Relaxed structures: Pbam Bi2Al4O9(100) on P213 ZrOS(110)

1 cell of Bi2Al4O9(100) on 1 of ZrOS(110), with [001] along [001]; the film is strained by +0.5% and −0.4% in the plane and +0.1% along its normal. The learned potential PET-MAD placed the film on the substrate, for up to three pairs of terminations. DFT then relaxed up to 6 Å on each side of the interface, with the rest of the substrate held and the rest of the film rigid, and the same atoms of each slab alone.

The interface (20 Al, 10 Bi, 65 O, 20 S and 20 Zr atoms), relaxed in r2SCAN+rVV10:
135
Lattice="5.708 0 0 0 8.0724 0 0 0 53.76" pbc="T T F"
S 5.125 6.307 6.66
S 0.274 2.587 7.153
O 2.346 5.165 7.431
Zr 4.727 0.52 7.679
O 3.213 1.991 7.971
Zr 3.85 4.045 7.991
Zr 1.07 5.971 8.702
O 0.639 8.054 8.7
Zr 1.822 1.511 9.406
O 5.167 4.804 9.368
S 3.314 7.425 9.457
S 2.386 4.021 10.1
S 5.21 2.026 10.707
O 2.308 1.268 11.421
Zr 4.704 4.633 11.414
S 0.479 6.715 11.417
Zr 3.876 0 11.99
O 3.394 6.054 12.182
O 0.54 4.036 12.672
Zr 1.022 2.018 12.864
O 5.168 0.764 13.436
S 3.327 3.367 13.436
Zr 1.832 5.482 13.436
S 2.381 0 14.105
S 5.235 6.054 14.785
Zr 4.686 0.572 15.454
S 0.473 2.687 15.454
O 2.314 5.291 15.454
Zr 3.876 4.036 16.026
O 3.394 2.018 16.218
O 0.54 0 16.708
Zr 1.022 6.054 16.9
Zr 1.832 1.446 17.472
O 5.168 4.8 17.472
S 3.327 7.404 17.472
S 2.381 4.036 18.141
S 5.235 2.018 18.822
O 2.314 1.254 19.49
Zr 4.686 4.609 19.49
S 0.473 6.723 19.49
Zr 3.876 0 20.063
O 3.394 6.054 20.254
O 0.54 4.036 20.745
Zr 1.004 2.005 20.957
O 5.139 0.78 21.525
S 3.337 3.347 21.498
Zr 1.829 5.477 21.454
S 2.367 0.022 22.21
S 5.234 6.117 22.74
O 2.317 5.276 23.431
Zr 4.651 0.581 23.585
S 0.49 2.63 23.567
Zr 3.915 4.091 24.044
O 3.493 2.017 24.532
Zr 0.996 6.078 24.803
O 0.409 0.006 25.034
O 5.126 4.982 25.373
S 3.269 7.285 25.585
Zr 1.946 1.208 25.796
S 2.185 4.091 26.08
Bi 5.025 2.933 26.975
O 2.053 1.235 27.791
O 4.993 1.147 28.091
Al 2.171 4.266 28.398
O 0.648 3.421 28.513
O 3.655 3.354 28.497
Al 0.73 1.551 29.258
Al 3.573 1.555 29.268
O 2.177 5.669 29.3
O 2.151 2.279 30.248
O 0.751 8.033 30.201
O 3.546 8.042 30.204
O 5.011 2.139 30.391
Al 2.153 6.974 30.415
Bi 5.002 4.36 30.555
Bi 5.007 0.272 31.778
Al 2.147 2.892 31.931
O 4.999 6.191 32.006
O 0.736 3.969 32.11
O 3.559 3.966 32.114
O 2.144 6.358 32.054
O 2.145 1.596 33.095
Al 0.778 5.635 33.101
Al 3.51 5.635 33.1
O 0.72 7.299 34.08
O 3.569 7.3 34.077
Al 2.144 0.292 34.247
O 2.144 4.923 34.154
O 4.998 5.076 34.196
Bi 4.998 2.936 34.388
Bi 4.997 6.972 35.664
Al 2.145 4.33 35.805
O 2.145 0.887 35.898
O 4.998 1.039 35.856
O 0.72 3.264 35.973
O 3.569 3.264 35.973
Al 0.778 1.6 36.951
Al 3.511 1.6 36.952
O 2.143 5.637 36.953
O 0.72 8.008 37.929
O 3.568 8.009 37.933
O 4.998 2.16 38.047
O 2.144 2.315 38.002
Al 2.144 6.944 38.101
Bi 4.998 4.299 38.239
Bi 5 0.263 39.517
Al 2.144 2.906 39.654
O 4.998 6.196 39.707
O 0.72 3.971 39.825
O 3.568 3.97 39.825
O 2.143 6.348 39.751
O 2.145 1.596 40.798
Al 0.778 5.635 40.804
Al 3.51 5.635 40.803
O 2.144 4.931 41.825
O 0.706 7.324 41.776
O 3.583 7.322 41.773
Al 2.146 0.281 41.944
O 4.998 5.097 41.9
Bi 4.996 2.941 42.097
Bi 4.997 6.983 43.365
Al 2.143 4.387 43.494
O 0.745 3.295 43.615
O 3.539 3.293 43.614
O 2.149 0.652 43.715
O 4.997 1.126 43.688
O 2.142 5.841 44.426
Al 0.732 1.871 44.764
Al 3.55 1.868 44.764
Al 2.144 7.422 45.035
O 2.141 2.261 45.713
O 0.67 7.915 45.793
O 3.612 7.914 45.806
O 4.995 2.207 45.923
Bi 5.001 0.543 47.129

The strained slab of Pbam Bi2Al4O9(100) alone (20 Al, 10 Bi and 45 O atoms), relaxed in r2SCAN+rVV10:
75
Lattice="5.708 0 0 0 8.0724 0 0 0 33.6" pbc="T T F"
Bi 5.059 2.712 6.623
O 5.086 1.027 7.811
O 0.709 3.646 7.787
O 2.159 0.965 8.025
O 3.649 3.243 8.032
Al 2.157 3.86 8.695
Al 3.6 1.37 8.933
Al 0.777 1.26 9.035
O 2.349 5.412 9.362
O 2.052 2.562 10.02
O 5.029 2.066 10.062
O 0.754 7.908 10.137
O 3.543 8.023 10.128
Al 2.196 6.871 10.272
Bi 4.982 4.284 10.387
Bi 4.997 0.252 11.652
Al 2.113 2.915 11.803
O 4.975 6.17 11.843
O 2.135 6.335 11.938
O 0.682 3.947 12
O 3.567 3.929 11.966
O 2.131 1.589 12.946
Al 0.764 5.628 12.951
Al 3.496 5.628 12.95
O 0.706 7.292 13.931
O 3.554 7.293 13.928
O 2.13 4.916 14.005
O 4.984 5.068 14.046
Al 2.13 0.285 14.097
Bi 4.984 2.929 14.238
Bi 4.983 6.965 15.514
O 2.131 0.88 15.748
O 4.984 1.032 15.707
Al 2.131 4.323 15.656
O 0.706 3.257 15.823
O 3.554 3.257 15.823
Al 0.764 1.593 16.801
Al 3.497 1.593 16.802
O 2.129 5.63 16.803
O 0.706 8.001 17.78
O 3.554 8.002 17.783
O 4.984 2.153 17.898
O 2.13 2.308 17.853
Al 2.13 6.936 17.952
Bi 4.984 4.292 18.089
Bi 4.986 0.256 19.367
Al 2.129 2.899 19.504
O 4.984 6.189 19.558
O 2.129 6.341 19.601
O 0.705 3.964 19.676
O 3.554 3.963 19.676
O 2.131 1.589 20.649
Al 0.764 5.628 20.654
Al 3.496 5.628 20.654
O 0.691 7.317 21.626
O 3.569 7.315 21.624
O 2.13 4.924 21.676
Al 2.131 0.274 21.795
O 4.984 5.089 21.751
Bi 4.982 2.934 21.948
Bi 4.983 6.976 23.215
Al 2.129 4.38 23.345
O 4.983 1.119 23.539
O 0.731 3.288 23.465
O 3.525 3.286 23.464
O 2.135 0.645 23.565
O 2.128 5.833 24.277
Al 0.718 1.864 24.614
Al 3.535 1.861 24.614
Al 2.13 7.415 24.885
O 2.127 2.254 25.564
O 0.656 7.907 25.643
O 3.598 7.907 25.657
O 4.981 2.2 25.773
Bi 4.987 0.536 26.979
